Relaxed surfaces of BaCu2Al3 (P6/mmm)

Miller indices refer to the conventional cell with roughly a = 5.5 Å, c = 4.2 Å. A slab's termination, or an adsorbate's site, needn't be the most stable one. Unless it was free, the lattice is the bulk crystal's, which may come from another functional.

A (10-11) slab (30 Al, 10 Ba and 20 Cu atoms), relaxed in r2SCAN+rVV10:
60
Lattice="6.9931 0 0 2.4419 10.3245 0 0 0 31.5756" pbc="T T F"
Al 4.781 8.347 8.106
Cu 3.047 4.435 8.7
Ba 2.38 1.29 8.935
Cu 6.994 9.337 8.859
Ba 7.274 6.165 9.073
Al 2.537 8.982 9.409
Al 5.894 1.056 9.593
Al 3.924 6.414 9.629
Al 5.026 3.597 9.656
Cu 7.222 3.033 10.643
Cu 4.974 8.604 10.591
Al 2.56 4.202 11.065
Al 7.34 9.387 11.215
Cu 0.373 0.201 11.473
Cu 4.942 5.192 11.63
Al 7.283 4.769 12.571
Al 6.115 7.299 12.552
Ba 2.631 7.359 12.6
Ba 4.906 2.125 12.707
Al 1.467 2.161 12.657
Al 4.99 9.948 12.682
Cu 2.622 4.253 13.674
Cu 7.294 9.357 13.764
Al 0.246 0.108 14.208
Al 4.974 5.282 14.198
Cu 7.32 6.347 14.696
Cu 2.622 1.136 14.772
Al 2.671 5.82 15.747
Al 4.987 0.638 15.828
Al 3.829 3.229 15.788
Ba 7.326 3.229 15.788
Ba 5.05 8.391 15.788
Al 8.546 8.391 15.788
Cu 5.036 5.322 16.804
Cu 0.338 0.112 16.879
Al 2.684 1.177 17.377
Al 7.412 6.35 17.368
Cu 2.806 7.426 17.811
Cu 5.036 2.205 17.902
Ba 2.752 4.333 18.868
Al 6.191 4.297 18.918
Al 5.11 6.835 18.894
Al 7.369 1.689 19.005
Ba 7.469 9.424 18.975
Al 3.985 9.483 19.023
Cu 2.716 1.267 19.945
Cu 7.285 6.257 20.103
Al 2.76 7.396 20.361
Al 5.098 2.256 20.511
Cu 7.429 3.425 20.932
Cu 5.126 8.179 20.985
Al 3.735 0.045 21.946
Al 2.632 2.862 21.92
Al 1.764 5.403 21.983
Al 7.563 7.801 22.166
Ba 0.384 0.294 22.502
Ba 5.278 5.168 22.641
Cu 3.106 7.446 22.717
Cu 4.611 2.024 22.875
Al 5.319 8.436 23.469

A (20-21) slab (30 Al, 10 Ba and 20 Cu atoms), relaxed in r2SCAN+rVV10:
60
Lattice="10.0066 0 0 -3.1806 10.8255 0 0 0 26.3145" pbc="T T F"
Ba 6.763 10.795 7.772
Al 6.792 0.433 9.046
Al 5.895 3.315 8.989
Cu 3.401 3.929 9.03
Al 5.134 5.876 8.995
Cu 1.779 9.37 8.985
Al 0.874 3.113 9.076
Al -0.747 8.689 9.068
Al 4.366 8.673 9.053
Cu 8.333 2.67 9.373
Cu 6.878 7.697 9.396
Ba 1.66 6.377 9.502
Ba 3.368 0.989 9.829
Cu 7.208 5.085 10.102
Cu 5.258 10.345 10.8
Al 0.109 1.459 11.015
Al -2.28 9.649 11.025
Al -0.637 4.257 11.054
Al -1.408 6.923 11.069
Al 4.381 4.249 11.202
Al 2.784 9.616 11.153
Cu 1.845 3.566 11.389
Cu 0.293 8.834 11.421
Ba 6.812 2.05 12.078
Ba 5.252 7.377 12.115
Cu 0.341 5.988 12.651
Cu 1.82 0.525 12.78
Al 3.499 2.499 13.146
Al 2.734 5.213 13.157
Al 7.737 5.213 13.157
Al 1.969 7.928 13.168
Al 1.144 10.626 13.157
Al 6.147 10.626 13.157
Cu 3.648 9.901 13.534
Cu 5.127 4.439 13.664
Ba 0.216 3.05 14.2
Ba -1.344 8.377 14.236
Cu 5.175 1.593 14.894
Cu 3.623 6.861 14.926
Al 1.087 6.178 15.112
Al 2.684 0.81 15.161
Al 6.876 3.504 15.246
Al 7.748 0.778 15.289
Al 6.105 6.17 15.261
Al 5.359 8.968 15.299
Cu 0.21 0.081 15.515
Cu 8.267 5.342 16.212
Ba 2.1 9.437 16.486
Ba 3.808 4.05 16.812
Cu 8.597 2.729 16.918
Cu 7.141 7.757 16.942
Al 6.215 1.738 17.246
Al 4.594 7.314 17.238
Cu 3.689 1.056 17.329
Al 1.102 1.753 17.262
Al 0.334 4.55 17.319
Cu 2.067 6.497 17.285
Al -0.427 7.111 17.326
Al -1.324 9.993 17.268
Ba 5.531 10.458 18.542

A (21-32) slab (48 Al, 16 Ba and 32 Cu atoms), relaxed in r2SCAN+rVV10 with the first 32 atoms held:
96
Lattice="6.9931 0 0 -2.7743 23.6588 0 0 0 26.8149" pbc="T T F"
Cu 2.109 6.448 11.572
Cu 4.219 18.278 11.572
Al 0.888 8.733 12.031
Ba 4.385 8.733 12.031
Ba -0.499 20.563 12.031
Al 2.998 20.563 12.031
Cu -0.332 11.018 12.49
Cu 1.777 22.847 12.49
Al 2.192 0.331 12.719
Al -0.249 6.246 12.719
Al 4.302 12.16 12.719
Al 1.86 18.075 12.719
Cu -0.166 1.473 12.948
Cu 1.943 13.303 12.948
Ba 2.109 3.758 13.407
Al 5.606 3.758 13.407
Al 0.722 15.587 13.407
Ba 4.219 15.587 13.407
Cu 4.385 6.043 13.866
Cu -0.499 17.872 13.866
Al 4.468 1.27 14.096
Al 2.026 7.185 14.096
Al -0.416 13.1 14.096
Al 4.136 19.014 14.096
Cu -0.332 8.327 14.325
Cu 1.777 20.157 14.325
Ba 1.943 10.612 14.784
Al 5.44 10.612 14.784
Al 0.556 22.441 14.784
Ba 4.053 22.441 14.784
Cu 2.109 1.067 15.243
Cu 4.219 12.897 15.243
Ba 4.1 23.501 7.644
Al 0.529 23.415 8.045
Cu 2.06 1.912 8.598
Al -0.003 3.353 8.695
Al 2.445 10.541 8.705
Al 2.301 15.259 8.736
Al -0.528 21.141 8.665
Ba -0.116 6.869 8.783
Cu 2.847 12.844 8.775
Ba 2.162 18.764 8.772
Cu 4.808 4.588 9.164
Cu 0.076 16.559 9.21
Al 3.362 6.627 9.348
Al -1.366 18.702 9.377
Al 2.204 4.309 9.835
Cu 2.045 8.581 9.948
Al 4.442 16.333 9.926
Cu 4.264 20.934 9.879
Al -0.055 10.264 10.031
Al 1.853 22.074 9.975
Ba -0.286 13.602 10.162
Cu 4.407 11.37 10.256
Cu -0.662 23.227 10.258
Ba 4.547 1.809 10.563
Al 0.967 1.845 10.745
Al 3.213 13.865 10.843
Cu -0.181 4.273 11.074
Cu 1.957 16.174 11.087
Al 4.072 23.041 11.343
Al 4.468 5.326 11.439
Al 2.063 11.276 11.353
Al -0.42 17.146 11.464
Al -0.245 2.199 15.351
Al 1.86 14.019 15.376
Al 4.265 8.069 15.462
Al -0.518 19.963 15.472
Cu 4.371 3.172 15.728
Cu -0.484 15.072 15.741
Al 3.115 5.48 15.971
Al -1.632 17.5 16.07
Ba 1.781 17.536 16.252
Cu 1.921 7.976 16.559
Cu 4.216 19.777 16.557
Ba -0.379 5.743 16.653
Al -0.61 9.082 16.784
Al 1.7 20.93 16.84
Al 1.886 3.012 16.889
Cu 4.283 10.764 16.867
Cu -0.71 22.07 16.936
Al 4.124 15.036 16.98
Al 0.701 0.644 17.438
Al 2.966 12.718 17.467
Cu 6.252 2.787 17.605
Cu 1.52 14.758 17.651
Ba 4.166 0.581 18.043
Cu 3.481 6.502 18.04
Ba -0.549 12.476 18.032
Al 4.027 4.086 18.079
Al 3.883 8.805 18.11
Al -0.662 15.992 18.12
Cu 4.268 17.433 18.217
Al 4.082 21.863 18.15
Al 3.025 19.589 18.77
Ba -0.546 19.503 19.171

A (21-32) slab (24 Al, 8 Ba and 16 Cu atoms), relaxed in r2SCAN+rVV10 with the first 19 atoms held:
48
Lattice="6.9931 0 0 2.1094 11.8294 0 0 0 26.3559" pbc="T T F"
Cu 6.827 4.164 11.113
Al 4.468 5.306 11.342
Al 2.026 11.221 11.342
Cu 2.109 6.448 11.572
Ba 4.385 8.733 12.031
Al 7.882 8.733 12.031
Cu 6.661 11.018 12.49
Al 2.192 0.331 12.719
Al 6.744 6.246 12.719
Cu 6.827 1.473 12.948
Ba 2.109 3.758 13.407
Al 5.606 3.758 13.407
Cu 4.385 6.043 13.866
Al 4.468 1.27 14.096
Al 2.026 7.185 14.096
Cu 6.661 8.327 14.325
Ba 1.943 10.612 14.784
Al 5.44 10.612 14.784
Cu 2.109 1.067 15.243
Ba 9.011 11.696 7.669
Al 5.438 11.574 8.04
Cu 2.118 1.948 8.594
Al 7.072 3.401 8.707
Al 4.343 9.32 8.689
Ba 6.983 6.901 8.832
Cu 4.837 4.611 9.082
Al 3.464 6.853 9.357
Al 2.306 4.415 9.799
Cu 2.135 9.065 9.881
Al 6.759 10.234 9.98
Cu 4.286 11.42 10.269
Ba 4.571 1.817 10.544
Al 0.973 1.823 10.722
Al 4.328 8.139 15.275
Al 6.743 2.186 15.374
Cu 4.367 3.233 15.662
Al 3.172 5.806 16.254
Cu 1.698 7.971 16.405
Ba 6.586 5.703 16.531
Al 1.869 2.993 16.949
Al 6.418 9.121 16.857
Cu 4.23 10.386 16.961
Al 0.682 0.599 17.468
Cu 6.298 2.777 17.635
Cu 3.857 8.057 17.568
Al 4.054 4.017 17.997
Al 2.03 9.822 18.03
Ba 4.196 0.579 18.127

A (30-31) slab (42 Al, 14 Ba and 28 Cu atoms), relaxed in r2SCAN+rVV10:
84
Lattice="11.2831 0 0 2.8208 13.325 0 0 0 26.4061" pbc="T T F"
Al 2.814 1.689 8.172
Ba 5.669 3.742 8.42
Ba 11.25 3.75 8.429
Al 9.782 10.526 8.715
Al 12.762 10.51 8.732
Al 4.131 10.556 8.759
Al 7.129 10.696 8.781
Cu 5.456 12.673 8.9
Cu 2.816 8.339 9.08
Cu 8.477 8.356 9.072
Cu 11.299 12.533 9.061
Al 2.815 5.745 9.488
Al 8.462 5.74 9.487
Ba 5.651 7.637 9.911
Cu 2.738 12.327 9.859
Ba 11.279 7.623 9.969
Cu 2.836 3.231 10.14
Cu 8.649 12.258 10.074
Al 4.381 0.994 10.159
Al 1.255 1.078 10.221
Al 7.113 1.074 10.181
Al 9.814 1.068 10.199
Cu 8.46 3.234 10.228
Al 2.823 9.73 11.07
Al 8.459 9.756 11.059
Cu 5.664 2.661 11.639
Al 1.383 4.858 11.595
Al 4.259 4.861 11.586
Al 7.004 4.878 11.592
Al 9.906 4.884 11.601
Cu 8.446 7.163 11.633
Cu 11.23 2.676 11.674
Cu 2.846 7.137 11.669
Ba 5.628 11.573 11.744
Ba 11.318 11.511 11.816
Al 5.647 0.094 12.47
Al 11.279 0.088 12.48
Cu 5.614 6.544 13.01
Cu 11.296 6.521 13.046
Ba 2.821 2.053 13.203
Ba 8.462 2.053 13.203
Al 4.231 8.716 13.203
Al 7.041 8.733 13.18
Al 9.873 8.716 13.203
Al 12.704 8.698 13.226
Cu 2.848 10.887 13.396
Cu 8.45 10.91 13.361
Al 5.646 4.019 13.926
Al 11.278 4.012 13.936
Ba 8.428 5.92 14.59
Cu 5.695 1.43 14.732
Ba 2.834 5.858 14.662
Cu 5.616 10.294 14.738
Cu 11.261 1.445 14.767
Cu 11.299 10.268 14.773
Al 9.839 12.547 14.805
Al 4.203 12.57 14.82
Al 7.08 12.573 14.811
Al 12.741 12.553 14.814
Al 5.64 7.701 15.337
Al 11.286 7.676 15.347
Cu 8.465 0.873 16.178
Al 4.386 3.028 16.185
Al 7.11 3.038 16.207
Al 9.812 3.032 16.225
Al 1.26 3.112 16.247
Cu 2.805 0.875 16.266
Cu 11.097 5.173 16.332
Ba 8.467 9.808 16.437
Cu 5.725 5.105 16.547
Ba 2.811 9.794 16.496
Al 5.647 11.687 16.918
Al 11.284 11.691 16.919
Cu 8.447 4.898 17.345
Cu 5.646 9.092 17.326
Cu 11.269 9.075 17.334
Cu 3.006 4.758 17.506
Al 12.617 6.736 17.626
Al 4.331 6.875 17.647
Al 6.984 6.921 17.674
Al 9.963 6.905 17.691
Ba 5.675 0.356 17.977
Ba 11.256 0.365 17.987
Al 2.828 2.418 18.234
